Relaxed point defects in Mg2NbN3 (Cmc21)

Each is one defect in a periodic cell, named by the atoms that it adds and removes. Nearby atoms may have rearranged, and its site needn't be the most stable one. Unless it was free, the lattice is the bulk crystal's, which may come from another functional.

One N vacancy (Mg24N35Nb12, net moment 1 μB), relaxed in r2SCAN:
71
Lattice="10.132 0 0 -5.066 -8.9497 0 -10.132 -17.8994 -10.4396" pbc="T T T"
N -5.066 -22.931 -8.542
N -10.132 -19.977 -8.467
N -5.066 -17.002 -8.466
N -11.707 -22.818 -8.363
N -8.557 -22.818 -8.363
N -6.649 -19.84 -8.355
N -3.483 -19.84 -8.355
N -8.564 -16.821 -8.282
N -1.568 -16.821 -8.282
Nb -10.132 -21.891 -7.851
Mg -6.774 -21.859 -7.871
Mg -3.358 -21.859 -7.871
Nb -5.066 -18.915 -7.85
Nb 0 -15.846 -7.88
Mg -8.426 -18.865 -7.847
Mg -1.706 -18.865 -7.847
Mg -6.767 -15.871 -7.839
Mg -3.365 -15.871 -7.839
N -5.066 -18.827 -5.861
N -5.066 -12.851 -5.858
N -1.57 -13.039 -5.758
N 1.57 -13.039 -5.758
N -6.634 -15.979 -5.741
N -3.498 -15.979 -5.741
N -3.482 -10.024 -5.749
N 3.482 -10.024 -5.749
Nb 0 -13.985 -5.293
Mg -8.379 -16.977 -5.236
Mg -1.753 -16.977 -5.236
Nb -5.066 -16.917 -5.228
Mg -6.773 -13.974 -5.232
Mg -3.359 -13.974 -5.232
Mg -1.704 -11.009 -5.249
Mg 1.704 -11.009 -5.249
Nb -5.066 -10.943 -5.234
N 0 -14.033 -3.252
N -5.066 -11.042 -3.246
N 0 -8.064 -3.242
N -3.467 -7.936 -3.158
N 3.467 -7.936 -3.158
N -6.641 -13.885 -3.136
N -3.491 -13.885 -3.136
N -1.578 -10.903 -3.148
N 1.578 -10.903 -3.148
Mg -1.701 -12.922 -2.656
Mg 1.701 -12.922 -2.656
Nb 5.066 -7 -2.693
Nb -5.066 -12.954 -2.627
Nb 0 -9.98 -2.631
Mg -3.348 -9.932 -2.623
Mg 3.348 -9.932 -2.623
Mg -1.715 -6.947 -2.626
Mg 1.715 -6.947 -2.626
N 5.066 -6.88 -0.666
N 0 -9.863 -0.64
N 3.474 -4.027 -0.554
N 6.658 -4.027 -0.554
N 0 -3.886 -0.638
N -1.582 -7.023 -0.518
N 1.582 -7.023 -0.518
N 1.578 -1.037 -0.51
N 8.554 -1.037 -0.51
Nb 5.066 -4.961 -0.088
Mg -3.367 -7.971 -0.008
Nb 0 -7.952 -0.017
Mg 3.367 -7.971 -0.008
Mg -1.715 -5.003 -0.031
Mg 1.715 -5.003 -0.031
Nb 0 -1.976 -0.016
Mg 3.351 -2.027 -0.023
Mg 6.781 -2.027 -0.023
